Relaxed structures: Pnma LaLuO3(001) on F-43m SiC(110)

1 cell of LaLuO3(001) on 4 of SiC(110), with [100] along [1-10]; the film is strained by +4.9% and +3.3% in the plane and −3.2% along its normal. The learned potential PET-MAD placed the film on the substrate, for up to three pairs of terminations. DFT then relaxed up to 6 Å on each side of the interface, with the rest of the substrate held and the rest of the film rigid, and the same atoms of each slab alone.

The strained slab of Pnma LaLuO3(001) alone (14 La, 14 Lu and 42 O atoms), relaxed in r2SCAN+rVV10:
70
Lattice="6.1523 0 0 0 8.7007 0 0 0 32" pbc="T T F"
O 2.677 0.523 6.891
O 2.677 4.41 6.891
La 1.59 2.466 7.513
O 4.351 6.816 7.462
La 2.005 6.815 7.579
Lu 4.614 0.282 7.746
Lu 4.614 4.649 7.746
O 5.133 2.466 8.005
O 0.455 5.221 8.667
O 0.455 8.409 8.668
O 3.722 4.966 9.556
O 3.723 8.667 9.557
O 2.026 2.466 9.746
La 5.17 6.816 10.247
Lu 1.716 0.29 10.4
Lu 1.715 4.641 10.401
La 4.448 2.466 10.569
O 1.471 6.816 10.99
O 6.081 0.885 11.53
O 6.08 4.047 11.53
O 2.965 0.896 12.101
O 2.963 4.037 12.101
O 4.496 6.816 12.553
La 1.383 2.465 13.067
Lu 4.79 0.289 13.205
Lu 4.789 4.643 13.205
La 2.041 6.815 13.345
O 5.084 2.466 13.858
O 0.462 5.244 14.31
O 0.463 8.389 14.309
O 3.537 5.247 14.895
O 3.539 8.386 14.897
O 2.008 2.466 15.349
La 5.118 6.815 15.861
Lu 1.714 0.291 16.001
Lu 1.713 4.64 16
La 4.46 2.465 16.139
O 1.419 6.816 16.653
O 6.043 0.895 17.107
O 6.037 4.039 17.103
O 2.965 0.896 17.691
O 2.963 4.037 17.692
O 4.496 6.816 18.143
La 1.383 2.465 18.657
Lu 4.79 0.289 18.795
Lu 4.789 4.643 18.795
La 2.041 6.815 18.935
O 5.084 2.466 19.448
O 0.462 5.244 19.901
O 0.463 8.389 19.899
O 3.472 5.27 20.463
O 3.473 8.364 20.463
O 1.96 2.466 20.986
La 5.135 6.817 21.431
Lu 1.704 0.299 21.624
Lu 1.704 4.633 21.625
La 4.404 2.461 21.793
O 1.408 6.817 22.299
O 5.79 0.532 22.406
O 5.791 4.393 22.406
O 2.969 0.919 23.354
O 2.966 4.01 23.358
O 4.403 6.815 24.069
Lu 4.988 0.282 24.28
Lu 4.988 4.649 24.278
O 5.308 2.463 24.484
La 1.878 6.815 24.517
La 1.478 2.467 24.558
O 0.795 0.07 25.132
O 0.794 4.856 25.133
